Relaxed point defects in SrNaSiTe3 (C2/m)

Each is one defect in a periodic cell, named by the atoms that it adds and removes. Nearby atoms may have rearranged, and its site needn't be the most stable one. Unless it was free, the lattice is the bulk crystal's, which may come from another functional.

One interstitial Si atom (Na8Si9Sr8Te24, charge -3, atomic moments summing to 0.4 μB), loosely relaxed in r2SCAN:
49
Lattice="-6.406 -6.6676 8.1113 -6.406 6.6676 8.1113 -9.2083 -6.6676 -8.1124" pbc="T T T"
Si -9.138 -6.62 -6.972
Na -10.555 -4.336 -4.16
Te -9.287 -2.133 -2.479
Te -9.313 -6.43 -2.004
Te -12.83 -8.755 -1.889
Te -12.969 -4.63 -1.927
Si -11.674 -6.638 -1.15
Sr -11.672 -2.197 -0.117
Sr -7.809 -3.915 -0.036
Sr -3.99 -2.125 0.116
Si -8.079 -0.624 0.959
Si -11.654 -6.647 1.185
Te -14.265 -11.243 1.861
Te -14.403 -2.058 1.896
Te -10.431 -8.72 1.973
Te -14.056 -6.653 1.979
Te -10.502 -4.535 1.973
Te -2.317 0.116 1.994
Te -10.395 -0.257 2.18
Te -6.343 -2.223 2.396
Te -5.822 1.781 3.002
Na -8.949 2.103 3.849
Na -12.977 -8.921 4.034
Na -5.225 -4.478 4.042
Na -16.895 -2.027 4.03
Na -12.922 -4.439 4.08
Na -8.949 -2.364 4.086
Te -15.587 -4.268 5.547
Te -19.698 -6.617 6.046
Te -11.498 -2.056 6.092
Te -7.956 0.026 6.075
Te -11.482 2.173 6.106
Te -7.708 4.649 6.148
Te -7.783 -4.6 6.218
Te -12.211 -6.72 6.259
Si -14.81 -6.642 6.827
Si -10.339 0.046 6.891
Sr -14.304 -2.197 7.855
Sr -17.697 -4.599 8.055
Sr -6.371 -2.219 8.058
Sr -6.447 2.237 8.09
Sr -10.629 -4.43 8.293
Si -13.853 -5.004 9.175
Si -10.344 0.065 9.227
Te -12.759 0.041 9.948
Te -9.07 -1.971 9.995
Te -9.091 2.082 10.074
Na -11.663 -2.065 12.025
Si -12.874 0.035 15.033

One interstitial Te atom (Na8Si8Sr8Te25, charge +2), loosely relaxed in r2SCAN:
49
Lattice="-6.406 -6.6676 8.1113 -6.406 6.6676 8.1113 -9.2083 -6.6676 -8.1124" pbc="T T T"
Si -9.25 -6.673 -6.975
Na -10.454 -4.351 -4.06
Te -9.302 -6.668 -2.028
Te -12.855 -8.752 -1.91
Te -12.858 -4.592 -1.911
Te -9.092 -2.094 -1.94
Si -11.653 -6.671 -1.153
Sr -7.727 -4.466 -0.036
Sr -11.708 -2.169 0.031
Sr -3.967 -2.211 0.022
Si -11.738 -6.672 1.207
Si -7.855 -0.003 1.22
Te -14.456 -11.259 1.894
Te -14.456 -2.085 1.896
Te -6.639 -2.08 2.01
Te -2.391 -0.009 2.014
Te -10.422 -8.675 2.142
Te -14.091 -6.672 2.056
Te -10.425 -4.669 2.144
Te -10.238 -0.006 2.088
Te -9.047 -6.671 4.046
Na -5.038 -4.357 3.953
Na -13.068 -8.995 4.149
Na -16.857 -2.321 4.054
Na -9.047 -2.121 4.052
Na -9.054 2.121 4.051
Na -13.063 -4.344 4.156
Te -7.679 4.66 5.948
Te -19.627 -6.674 6.045
Te -7.681 -4.668 5.957
Te -7.859 -0.002 6.012
Te -11.973 -6.669 6.116
Te -11.457 -2.088 6.089
Te -11.461 2.072 6.09
Te -15.498 -4.586 6.172
Si -10.243 -0.007 6.874
Si -14.33 -6.674 6.991
Sr -18.115 -4.511 8.143
Sr -10.372 -4.466 8.143
Sr -14.134 -2.21 8.066
Sr -6.391 -2.165 8.066
Sr -6.392 2.158 8.067
Si -10.175 -0.003 9.215
Te -9.01 -2.089 10.042
Te -9.009 2.084 10.04
Te -13.05 -4.589 10.119
Te -12.529 -0.009 10.089
Na -11.448 -2.335 12.062
Si -12.772 -0.006 15

One interstitial Te atom (Na8Si8Sr8Te25, charge +4), loosely relaxed in r2SCAN:
49
Lattice="-6.406 -6.6676 8.1113 -6.406 6.6676 8.1113 -9.2083 -6.6676 -8.1124" pbc="T T T"
Si -9.285 -6.774 -6.875
Na -10.596 -4.299 -4.048
Te -12.948 -8.83 -1.954
Te -12.926 -4.735 -1.977
Te -9.115 -1.981 -1.927
Te -9.254 -6.858 -1.815
Si -11.748 -6.786 -1.167
Sr -11.795 -2.318 -0.005
Sr -15.67 -4.679 0.078
Sr -3.879 -2.256 0.122
Sr -7.839 -4.398 0.157
Si -11.619 -6.71 1.173
Si -7.867 -0.024 1.274
Te -10.308 -8.8 1.921
Te -10.522 -4.63 2.042
Te -14.483 -2.222 2.043
Te -14.465 -11.332 2.06
Te -13.967 -6.899 2.066
Te -10.268 -0.074 2.075
Te -6.54 -1.933 2.162
Te -2.388 -0.1 2.214
Na -12.931 -4.673 4.086
Na -16.986 -2.485 4.1
Na -8.966 -2.528 4.119
Sr -13.01 -0.121 4.125
Na -5.193 -4.437 4.211
Na -9.067 2.289 4.236
Na -13.073 -8.923 4.255
Te -19.699 -6.748 6.126
Te -8.077 -0.161 6.109
Te -11.849 -6.741 6.214
Te -7.675 -4.725 6.202
Te -11.574 2.012 6.24
Te -15.314 -4.471 6.331
Te -7.608 4.44 6.26
Te -11.691 -2.211 6.36
Si -14.217 -6.694 7.046
Si -10.39 -0.103 7.067
Sr -18.162 -4.53 8.105
Sr -6.457 -2.305 8.122
Sr -10.293 -4.601 8.256
Te -14.291 -2.326 8.291
Si -10.395 -0.139 9.408
Te -13.174 -4.464 10.102
Te -9.134 -2.165 10.159
Te -12.829 -0.225 10.168
Te -9.246 1.945 10.202
Na -11.552 -2.371 12.305
Si -12.855 -0.114 15.101

One interstitial Te atom (Na8Si8Sr8Te25, charge -2), loosely relaxed in r2SCAN:
49
Lattice="-6.406 -6.6676 8.1113 -6.406 6.6676 8.1113 -9.2083 -6.6676 -8.1124" pbc="T T T"
Si -9.295 -6.663 -7.073
Na -10.298 -4.503 -4.108
Te -12.753 -8.675 -2.045
Te -9.171 -6.668 -1.977
Te -12.757 -4.681 -2.048
Te -8.863 -2.11 -1.921
Si -11.515 -6.676 -1.002
Sr -11.771 -2.002 -0.4
Sr -15.453 -8.848 -0.092
Sr -15.447 -4.488 -0.082
Sr -3.913 -2.278 0.011
Sr -8.027 -4.541 0.383
Si -7.766 -0.002 1.21
Si -11.39 -6.665 1.419
Te -14.358 -11.34 1.776
Te -11.114 -9.35 1.794
Te -11.139 -3.984 1.786
Te -14.35 -1.983 1.765
Te -10.171 -0.011 1.887
Te -13.977 -6.683 1.987
Te -2.437 -0.001 1.984
Te -6.573 -2.064 2.061
Te -9.15 -6.651 2.702
Na -5.136 -4.252 3.946
Na -9.342 -2.452 3.93
Na -9.337 2.423 3.936
Na -16.697 -2.161 4
Na -13.038 -8.933 4.063
Na -13.057 -4.433 4.056
Te -19.861 -6.664 5.789
Te -7.929 0.003 5.95
Te -11.744 -6.666 6.081
Te -7.674 -4.509 6.064
Te -7.671 4.511 6.063
Te -15.271 -4.556 6.197
Te -11.605 -2.025 6.263
Te -11.604 2.023 6.268
Si -10.25 -0.002 6.947
Si -14.103 -6.667 6.97
Sr -18.178 -4.676 7.733
Sr -10.322 -4.389 8.127
Sr -14.432 -2.121 8.501
Si -10.007 0.002 9.284
Te -8.864 -2.112 10.09
Te -12.351 -0.002 10.11
Te -8.863 2.116 10.091
Te -12.981 -4.605 10.173
Na -11.541 -2.418 12.065
Si -12.985 0.002 14.909

One interstitial Te atom (Na8Si8Sr8Te25, charge -4), loosely relaxed in r2SCAN:
49
Lattice="-6.406 -6.6676 8.1113 -6.406 6.6676 8.1113 -9.2083 -6.6676 -8.1124" pbc="T T T"
Si -9.189 -6.643 -6.921
Na -10.531 -4.449 -4.18
Te -9.194 -2.532 -2.319
Te -9.348 -6.573 -1.952
Te -12.976 -4.632 -2.049
Te -12.953 -8.706 -1.824
Si -11.71 -6.627 -1.135
Sr -11.64 -2.231 -0.127
Sr -15.572 -4.386 -0.032
Sr -4.162 -2.11 0.136
Sr -7.746 -3.932 0.188
Si -7.058 -0.498 0.942
Si -11.772 -6.657 1.207
Te -9.665 -0.332 1.684
Te -14.279 -11.286 1.919
Te -14.165 -6.649 1.987
Te -10.586 -4.565 2.004
Te -14.325 -2.01 1.967
Te -2.395 0.05 2.029
Te -10.621 -8.716 2.072
Te -6.398 -2.3 2.693
Na -9.167 1.93 3.896
Na -13.082 -9.079 4.007
Na -16.846 -2.037 4.118
Na -9.149 -2.318 4.174
Na -4.79 -4.267 4.293
Na -13.175 -4.732 4.358
Te -16.181 -4.834 5.064
Te -11.576 -6.971 5.779
Te -7.928 0.004 6.142
Te -19.696 -6.601 6.192
Te -11.51 2.136 6.194
Te -7.686 4.623 6.22
Te -7.797 -4.612 6.256
Te -11.639 -1.939 6.256
Si -13.932 -7.459 6.851
Si -10.317 0.051 6.988
Te -14.576 -4.254 7.315
Sr -17.717 -4.496 7.99
Sr -6.476 -2.273 8.14
Sr -11.092 -4.636 8.228
Sr -14.227 -1.487 8.6
Si -10.207 0.104 9.329
Te -9.16 -2.085 10.025
Te -8.909 2.134 10.071
Te -12.466 0.484 10.34
Te -13.134 -3.844 10.526
Na -11.552 -1.993 12.194
Si -12.916 0.025 15.089

One interstitial Te atom (Na8Si8Sr8Te25, charge +3, atomic moments summing to 0.6 μB), loosely relaxed in r2SCAN:
49
Lattice="-6.406 -6.6676 8.1113 -6.406 6.6676 8.1113 -9.2083 -6.6676 -8.1124" pbc="T T T"
Si -9.301 -6.73 -6.87
Na -10.608 -4.359 -4.016
Te -12.96 -8.841 -1.936
Te -12.904 -4.742 -1.928
Te -9.069 -2.084 -1.9
Te -9.278 -6.959 -1.756
Si -11.762 -6.815 -1.072
Sr -11.77 -2.313 0.021
Sr -3.886 -2.246 0.081
Sr -7.856 -4.535 0.185
Si -11.727 -6.736 1.286
Si -7.855 -0.086 1.275
Te -14.49 -11.303 2.081
Te -14.128 -6.755 2.087
Te -10.567 -4.638 2.073
Te -14.499 -2.172 2.053
Te -6.537 -2.024 2.125
Te -10.25 -0.069 2.08
Te -10.584 -8.792 2.184
Te -2.424 -0.076 2.168
Na -12.959 -4.608 4.113
Na -5.25 -4.556 4.147
Na -8.935 -2.458 4.104
Na -17.038 -2.441 4.099
Na -13.068 -8.865 4.175
Sr -13.037 -0.098 4.172
Na -9.083 2.384 4.192
Te -11.4 -2.206 6.08
Te -7.939 -0.023 6.068
Te -19.666 -6.699 6.183
Te -11.855 -6.728 6.197
Te -7.67 -4.693 6.203
Te -11.549 2.007 6.243
Te -7.591 4.501 6.23
Te -15.353 -4.56 6.345
Si -14.213 -6.758 7.047
Si -10.281 -0.108 6.966
Sr -6.451 -2.248 8.113
Sr -18.145 -4.451 8.203
Sr -10.323 -4.533 8.196
Sr -6.464 2.081 8.186
Te -14.261 -2.552 8.291
Si -10.368 -0.17 9.318
Te -13.129 -4.559 10.115
Te -9.101 -2.17 10.145
Te -12.786 -0.326 10.098
Te -9.274 1.942 10.156
Na -11.496 -2.31 12.321
Si -12.841 -0.065 15.111

One interstitial Te atom (Na8Si8Sr8Te25, charge +1, atomic moments summing to 0.6 μB), loosely relaxed in r2SCAN:
49
Lattice="-6.406 -6.6676 8.1113 -6.406 6.6676 8.1113 -9.2083 -6.6676 -8.1124" pbc="T T T"
Si -9.206 -6.69 -6.931
Na -10.477 -4.358 -4.072
Te -9.317 -6.634 -2.013
Te -12.946 -4.625 -2.002
Te -12.828 -8.786 -1.938
Te -9.038 -2.108 -1.947
Si -11.695 -6.654 -1.191
Sr -3.897 -2.226 -0.077
Sr -11.746 -2.148 -0.087
Sr -15.565 -4.528 0.074
Sr -7.797 -4.452 0.068
Si -11.781 -6.584 1.159
Si -7.835 -0.003 1.228
Te -14.477 -11.223 1.919
Te -14.123 -6.771 2.039
Te -10.663 -4.471 1.974
Te -14.363 -2.053 1.989
Te -6.557 -2.051 1.997
Te -2.376 -0.039 1.999
Te -10.417 -8.568 2.089
Te -10.216 -0.045 2.085
Te -9.049 -6.671 4.05
Na -5.081 -4.338 3.971
Na -9.018 -2.215 4.038
Na -13.031 -9.013 4.13
Na -13.098 -4.386 4.117
Na -16.829 -2.312 4.051
Na -9.075 2.209 4.052
Te -7.686 -4.775 6.012
Te -7.883 0.035 6.012
Te -11.957 -6.659 6.089
Te -19.596 -6.572 6.059
Te -11.451 -2.107 6.088
Te -11.538 2.042 6.102
Te -7.444 4.464 6.129
Te -15.51 -4.593 6.2
Si -10.264 -0.008 6.871
Si -14.309 -6.675 6.998
Sr -6.41 -2.208 7.981
Sr -10.373 -4.484 8.146
Sr -14.134 -2.191 8.062
Sr -18.096 -4.468 8.229
Si -10.198 -0.002 9.213
Te -9 -2.084 10.011
Te -9.061 2.097 10.05
Te -13.054 -4.569 10.114
Te -12.55 -0.02 10.12
Na -11.42 -2.293 12.098
Si -12.728 -0.092 15.053

One interstitial Te atom (Na8Si8Sr8Te25, charge -1, atomic moments summing to 0.6 μB), relaxed in r2SCAN:
49
Lattice="-6.406 -6.6676 8.1113 -6.406 6.6676 8.1113 -9.2083 -6.6676 -8.1124" pbc="T T T"
Si -9.253 -6.666 -7.087
Na -10.311 -4.471 -4.103
Te -12.775 -8.68 -2.015
Te -9.194 -6.671 -1.988
Te -12.779 -4.671 -2.018
Te -8.87 -2.106 -1.948
Si -11.537 -6.674 -1.04
Sr -11.752 -2.009 -0.371
Sr -15.505 -8.854 -0.096
Sr -15.503 -4.483 -0.09
Sr -3.903 -2.262 0.009
Sr -7.963 -4.52 0.293
Si -7.762 -0.001 1.194
Si -11.487 -6.662 1.366
Te -14.364 -11.318 1.783
Te -10.972 -9.326 1.833
Te -10.987 -4.007 1.828
Te -14.356 -2.01 1.775
Te -10.164 -0.009 1.886
Te -13.991 -6.672 2.008
Te -6.57 -2.061 2.047
Te -2.382 -0.006 1.985
Te -9.358 -6.667 2.742
Na -5.131 -4.233 3.956
Na -9.286 -2.317 3.982
Na -16.712 -2.204 4.009
Na -9.285 2.302 3.979
Na -13.005 -8.953 4.07
Na -13.012 -4.391 4.075
Te -19.823 -6.662 5.788
Te -7.672 -4.533 6.037
Te -7.953 0 5.979
Te -7.667 4.528 6.035
Te -11.749 -6.666 6.075
Te -15.282 -4.567 6.168
Te -11.608 -2.036 6.257
Te -11.608 2.033 6.258
Si -14.107 -6.67 6.956
Si -10.285 -0.002 6.961
Sr -18.161 -4.666 7.76
Sr -10.312 -4.409 8.127
Sr -14.365 -2.149 8.404
Si -10.069 0.003 9.3
Te -8.909 -2.103 10.09
Te -12.422 0.001 10.137
Te -8.906 2.106 10.092
Te -12.977 -4.609 10.165
Na -11.537 -2.426 12.071
Si -12.951 -0.001 14.894

One interstitial Te atom (Na8Si8Sr8Te25, charge -3, atomic moments summing to 0.5 μB), loosely relaxed in r2SCAN:
49
Lattice="-6.406 -6.6676 8.1113 -6.406 6.6676 8.1113 -9.2083 -6.6676 -8.1124" pbc="T T T"
Si -9.285 -6.667 -7.084
Na -10.299 -4.51 -4.093
Te -12.769 -8.678 -2.061
Te -12.769 -4.667 -2.064
Te -9.206 -6.67 -1.944
Te -8.843 -2.126 -1.917
Si -11.561 -6.672 -0.907
Sr -11.756 -2.024 -0.387
Sr -15.463 -8.843 -0.105
Sr -15.459 -4.494 -0.104
Sr -3.909 -2.288 -0.002
Sr -8.041 -4.566 0.421
Si -7.752 0 1.193
Si -11.42 -6.67 1.564
Te -14.352 -11.344 1.769
Te -11.076 -9.395 1.84
Te -11.092 -3.943 1.841
Te -14.348 -1.989 1.763
Te -14.209 -6.672 1.913
Te -10.145 -0.005 1.861
Te -6.555 -2.062 2.048
Te -2.432 0 1.962
Te -9.037 -6.661 2.742
Na -9.344 -2.428 3.934
Na -9.339 2.409 3.935
Na -13.098 -8.814 3.961
Na -13.114 -4.536 3.959
Na -5.125 -4.245 3.954
Na -16.704 -2.157 4.02
Te -19.846 -6.669 5.805
Te -7.918 -0.002 5.904
Te -11.735 -6.666 6.054
Te -7.667 -4.508 6.062
Te -7.669 4.511 6.06
Te -15.25 -4.548 6.199
Te -11.598 -2.015 6.269
Te -11.593 2.014 6.272
Si -14.09 -6.671 6.957
Si -10.219 -0.003 6.952
Sr -18.166 -4.652 7.733
Sr -10.317 -4.382 8.107
Sr -14.444 -2.1 8.535
Si -9.979 0 9.288
Te -8.862 -2.14 10.083
Te -12.343 0.002 10.118
Te -8.857 2.137 10.085
Te -12.958 -4.606 10.158
Na -11.537 -2.417 12.065
Si -12.982 0 14.9

Na in place of one Si atom (Na9Si7Sr8Te24, charge +1), relaxed in r2SCAN:
48
Lattice="-6.406 -6.6676 8.1113 -6.406 6.6676 8.1113 -9.2083 -6.6676 -8.1124" pbc="T T T"
Na -10.458 -3.896 -4.052
Te -12.833 -8.753 -2.197
Te -9.301 -6.608 -2.121
Te -12.939 -4.637 -2.049
Te -9.069 -2.092 -1.845
Si -11.696 -6.691 -1.304
Sr -7.824 -4.458 0.094
Sr -11.844 -2.329 0.14
Sr -3.918 -2.163 0.145
Si -11.58 -6.781 1.07
Si -7.868 0.023 1.274
Te -1.585 0.181 1.34
Te -14.286 -9.9 2.048
Te -10.312 -8.727 1.965
Te -14.036 -7.046 1.974
Te -10.476 -4.75 2.008
Te -10.303 0.023 2.039
Te -6.667 -2.042 2.104
Te -14.283 -2.917 2.164
Na -14.273 -0.085 3.063
Na -16.721 -2.647 3.983
Na -9.239 -2.243 3.963
Na -9.196 2.342 3.99
Na -5.214 -4.607 4.114
Na -12.834 -4.501 4.226
Na -12.597 -8.903 4.376
Te -7.964 -4.701 5.799
Te -8.064 0.1 5.883
Te -11.572 -2.036 6.068
Te -7.806 4.52 6.069
Te -15.505 -4.669 6.171
Te -11.619 2.105 6.18
Te -11.882 -6.644 6.269
Te -20.13 -6.589 6.718
Si -10.38 0.03 6.885
Si -14.3 -6.687 7.044
Si -7.026 -6.649 7.098
Sr -6.592 -2.28 7.523
Sr -14.193 -2.241 8.017
Sr -6.529 2.154 8.006
Sr -18.142 -4.326 8.146
Sr -10.347 -4.403 8.157
Si -10.341 0.003 9.235
Te -9.005 -2.001 9.939
Te -13.06 -4.566 10.144
Te -12.685 -0.089 10.133
Te -9.156 2.044 10.103
Na -11.613 -2.197 12.269

Na in place of one Si atom (Na9Si7Sr8Te24, charge +3), loosely relaxed in r2SCAN:
48
Lattice="-6.406 -6.6676 8.1113 -6.406 6.6676 8.1113 -9.2083 -6.6676 -8.1124" pbc="T T T"
Te -9.599 -6.581 -6.891
Na -10.433 -4.055 -3.899
Te -13.074 -8.687 -2.136
Te -9.446 -6.727 -2.073
Te -12.967 -4.569 -2.09
Te -9.142 -1.983 -1.928
Si -11.85 -6.669 -1.26
Sr -7.905 -4.467 -0.036
Sr -11.802 -2.296 0.041
Sr -4.094 -2.339 0.082
Si -11.862 -6.668 1.107
Si -7.864 -0.01 1.237
Te -10.875 -8.852 1.946
Te -10.296 0.045 1.946
Te -14.3 -11.174 1.962
Te -14.228 -6.452 1.971
Te -10.519 -4.715 1.972
Te -14.64 -2.191 2.037
Te -6.734 -2.115 2.038
Na -5.207 -4.342 4.017
Na -9.245 -2.292 3.999
Na -9.173 2.294 4
Na -13.197 -8.643 4.095
Na -12.788 -4.555 4.149
Na -13.062 -0.017 4.095
Na -16.926 -2.672 4.212
Te -19.797 -6.788 6.043
Te -8.077 -0.065 5.99
Te -15.273 -4.528 6.137
Te -11.593 2.064 6.105
Te -7.883 4.676 6.132
Te -11.839 -6.753 6.204
Te -7.71 -4.512 6.169
Te -11.735 -2.027 6.158
Si -10.394 -0.015 6.948
Si -14.24 -6.657 7.002
Sr -18.126 -4.489 7.815
Sr -6.534 2.193 7.879
Sr -10.493 -4.358 8.055
Sr -6.464 -2.091 8.098
Sr -14.395 -2.178 8.32
Si -10.388 -0.025 9.305
Te -9.176 -2.118 10.078
Te -9.089 2.008 10.068
Te -13.031 -4.642 10.168
Te -12.747 0.051 10.18
Na -11.7 -2.37 12.096
Si -12.964 0.025 14.825

Na in place of one Si atom (Na9Si7Sr8Te24, charge -1), loosely relaxed in r2SCAN:
48
Lattice="-6.406 -6.6676 8.1113 -6.406 6.6676 8.1113 -9.2083 -6.6676 -8.1124" pbc="T T T"
Na -10.363 -4.382 -4.189
Te -9.36 -6.667 -2.052
Te -12.905 -8.75 -2.034
Te -12.906 -4.591 -2.034
Te -9.18 -2.05 -1.942
Si -11.746 -6.67 -1.201
Sr -3.98 -2.22 -0.134
Sr -7.86 -4.425 -0.034
Sr -15.6 -8.996 0.056
Sr -15.601 -4.341 0.066
Sr -11.854 -2.243 0.157
Si -11.689 -6.664 1.156
Si -7.809 0.002 1.164
Te -1.917 0.001 1.186
Te -14.086 -6.67 1.914
Te -10.427 -8.678 1.993
Te -10.433 -4.645 1.989
Te -6.592 -2.063 1.96
Te -10.182 0.002 2.056
Te -14.299 -11.021 2.174
Te -14.297 -2.312 2.174
Na -13.211 -0.001 3.826
Na -13.113 -8.894 3.926
Na -13.118 -4.443 3.924
Na -16.764 -2.303 3.928
Na -9.079 -2.276 4.02
Na -9.087 2.292 4.024
Na -5.174 -4.531 4.149
Te -11.983 -6.662 6.017
Te -7.773 -4.522 5.967
Te -11.602 -2.023 6.033
Te -11.606 2.019 6.033
Te -7.756 4.516 5.966
Te -7.953 0.004 6.107
Te -15.591 -4.619 6.174
Te -20.11 -6.656 6.562
Si -14.343 -6.667 6.925
Si -10.34 -0.002 6.902
Si -7.015 -6.668 7.093
Sr -10.389 -4.445 7.991
Sr -14.265 -2.243 8.074
Sr -18.257 -4.416 8.279
Si -10.374 0.001 9.25
Te -9.188 -2.079 10.048
Te -13.003 -4.6 10.08
Te -12.743 -0.005 10.102
Te -9.2 2.086 10.053
Na -11.555 -2.141 12.264

Na in place of one Si atom (Na9Si7Sr8Te24, charge +2, atomic moments summing to 0.6 μB), loosely relaxed in r2SCAN:
48
Lattice="-6.406 -6.6676 8.1113 -6.406 6.6676 8.1113 -9.2083 -6.6676 -8.1124" pbc="T T T"
Te -9.918 -6.406 -6.882
Na -10.424 -4.027 -3.923
Te -13.012 -8.719 -2.131
Te -9.423 -6.702 -2.056
Te -12.949 -4.579 -2.066
Te -9.13 -2.008 -1.901
Si -11.821 -6.681 -1.244
Sr -7.934 -4.475 0.004
Sr -4.134 -2.369 -0.01
Sr -11.814 -2.28 0.088
Si -11.835 -6.712 1.123
Si -7.836 0.005 1.238
Te -14.445 -11.161 1.972
Te -10.778 -8.86 1.966
Te -14.212 -6.646 1.964
Te -10.54 -4.734 2.005
Te -6.709 -2.102 2.036
Te -10.263 0.064 1.979
Te -14.416 -2.301 2.125
Na -12.992 -4.516 4.039
Na -5.168 -4.378 4.031
Na -9.228 -2.276 3.988
Na -13.076 -0.098 3.969
Na -9.125 2.334 3.999
Na -13.153 -8.737 4.103
Na -16.797 -2.612 4.168
Te -7.723 -4.474 5.954
Te -8.059 0.033 6.005
Te -11.67 2.016 6.049
Te -11.676 -2.058 6.139
Te -19.871 -6.745 6.153
Te -11.872 -6.713 6.156
Te -15.369 -4.565 6.179
Te -7.867 4.673 6.176
Si -6.659 -6.563 6.803
Si -10.398 -0.009 6.923
Si -14.254 -6.658 7.004
Sr -18.184 -4.483 7.921
Sr -10.356 -4.42 8.039
Sr -6.483 -2.136 8.01
Sr -6.46 2.246 8.039
Sr -14.339 -2.203 8.261
Si -10.394 -0.007 9.279
Te -12.968 -4.637 10.141
Te -9.173 -2.085 10.051
Te -9.13 2.037 10.064
Te -12.747 0.039 10.173
Na -11.687 -2.307 12.151

Na in place of one Si atom (Na9Si7Sr8Te24, charge -2, atomic moments summing to 0.5 μB), relaxed in r2SCAN:
48
Lattice="-6.406 -6.6676 8.1113 -6.406 6.6676 8.1113 -9.2083 -6.6676 -8.1124" pbc="T T T"
Na -10.485 -4.606 -4.376
Te -12.903 -8.75 -2.035
Te -9.357 -6.667 -2.04
Te -12.905 -4.59 -2.034
Te -9.138 -2.063 -1.974
Si -11.755 -6.67 -1.205
Sr -3.973 -2.199 -0.133
Sr -15.612 -8.996 0.041
Sr -7.864 -4.417 -0.035
Sr -15.613 -4.339 0.048
Sr -11.83 -2.209 0.097
Si -11.696 -6.666 1.152
Si -7.808 0.001 1.16
Te -2.244 0 1.47
Te -14.095 -6.669 1.911
Te -10.452 -8.696 1.98
Te -10.452 -4.635 1.979
Te -6.609 -2.075 1.958
Te -14.32 -11.076 2.102
Te -14.315 -2.262 2.1
Te -10.169 0 2.073
Na -16.885 -2.058 3.731
Na -13.211 -0.004 3.816
Na -13.157 -8.938 3.892
Na -13.16 -4.402 3.89
Na -9.001 -2.354 4.104
Na -9.004 2.363 4.1
Na -5.18 -4.582 4.207
Te -11.975 -6.664 5.985
Te -11.612 -2.024 6.021
Te -11.616 2.021 6.019
Te -15.544 -4.606 6.144
Te -7.712 -4.573 6.093
Te -7.966 0.005 6.113
Te -7.705 4.572 6.092
Te -19.839 -6.661 6.365
Si -14.326 -6.669 6.915
Si -10.355 -0.001 6.897
Si -6.798 -6.666 7.427
Sr -10.379 -4.468 7.986
Sr -14.269 -2.252 8.077
Sr -18.236 -4.456 8.216
Si -10.382 0.003 9.247
Te -9.208 -2.079 10.041
Te -9.214 2.087 10.045
Te -13.014 -4.593 10.076
Te -12.761 -0.001 10.085
Na -11.575 -2.079 12.321

Na in place of one Te atom (Na9Si8Sr8Te23, charge +1), relaxed in r2SCAN:
48
Lattice="-6.406 -6.6676 8.1113 -6.406 6.6676 8.1113 -9.2083 -6.6676 -8.1124" pbc="T T T"
Si -9.119 -6.665 -6.951
Na -10.411 -4.295 -4.069
Te -12.925 -8.736 -2.057
Te -12.925 -4.6 -2.056
Te -8.955 -2.081 -2.076
Te -9.328 -6.663 -2.038
Si -11.738 -6.668 -1.238
Sr -11.611 -2.252 -0.155
Sr -15.573 -8.885 0.011
Sr -15.576 -4.451 0.012
Sr -7.762 -4.429 -0.037
Sr -3.92 -2.176 0.039
Si -11.682 -6.666 1.117
Si -8.232 0 1.217
Te -10.468 -8.733 1.924
Te -10.469 -4.597 1.922
Te -6.703 -2.016 1.901
Te -14.235 -11.297 1.978
Te -14.047 -6.668 1.998
Te -14.239 -2.038 1.972
Te -2.264 0.001 2.056
Na -5.244 -4.312 3.935
Na -16.817 -2.364 4.04
Na -12.877 -8.803 4.063
Na -12.88 -4.527 4.058
Na -8.817 -2.457 4.108
Na -8.826 2.455 4.119
Na -13.072 -0.009 4.171
Te -19.598 -6.663 6.024
Te -15.364 -4.589 6.034
Te -11.43 -2.058 6.035
Te -7.859 -0.001 6.043
Te -11.434 2.052 6.039
Te -11.816 -6.661 6.13
Te -7.584 -4.61 6.178
Te -7.585 4.609 6.176
Si -10.216 -0.002 6.916
Si -14.216 -6.667 7.004
Sr -18.016 -4.415 7.962
Sr -14.17 -2.235 8.068
Sr -10.328 -4.487 8.157
Si -10.265 0 9.274
Te -13.12 -4.646 10.017
Te -9.082 -2.078 10.08
Te -12.649 -0.003 10.082
Te -9.088 2.083 10.078
Na -11.642 -2.363 12.05
Si -12.743 -0.001 15.033

Na in place of one Te atom (Na9Si8Sr8Te23, charge +3), relaxed in r2SCAN:
48
Lattice="-6.406 -6.6676 8.1113 -6.406 6.6676 8.1113 -9.2083 -6.6676 -8.1124" pbc="T T T"
Si -9.171 -6.664 -6.954
Na -10.56 -4.384 -4.138
Te -13.008 -8.677 -2.093
Te -13.018 -4.666 -2.091
Te -9.079 -2.143 -2.058
Te -9.376 -6.658 -2.023
Si -11.778 -6.669 -1.208
Sr -11.799 -2.396 -0.153
Sr -15.593 -8.828 0.015
Sr -15.596 -4.506 0.024
Sr -7.78 -4.479 -0.008
Sr -3.799 -2.301 0.015
Si -6.937 0.001 0.688
Si -11.698 -6.665 1.157
Te -6.549 -2.08 1.946
Te -14.334 -11.282 2.007
Te -10.475 -8.734 1.964
Te -10.479 -4.593 1.963
Te -14.332 -2.048 2.002
Te -2.342 0.002 1.983
Te -14.039 -6.668 2.087
Na -12.943 -8.956 4.019
Na -5.044 -4.474 4.046
Na -12.944 -4.382 4.015
Na -16.961 -2.27 3.974
Na -8.856 -2.535 4.195
Na -13.184 -0.002 4.188
Na -8.856 2.54 4.201
Te -15.492 -4.531 6.05
Te -11.491 -2.05 6.027
Te -7.916 0.002 5.995
Te -11.495 2.048 6.034
Te -19.549 -6.668 6.1
Te -7.515 -4.593 6.144
Te -7.513 4.592 6.146
Te -11.927 -6.665 6.364
Si -14.506 -6.668 6.807
Si -10.255 -0.001 6.905
Sr -18.203 -4.274 7.967
Sr -10.206 -4.364 8.126
Sr -14.189 -2.188 8.088
Si -10.275 0 9.267
Te -12.961 -4.58 10.051
Te -9.037 -2.031 10.094
Te -12.649 -0.008 10.123
Te -9.042 2.033 10.1
Na -11.442 -2.206 12.155
Si -12.729 0.001 15.035
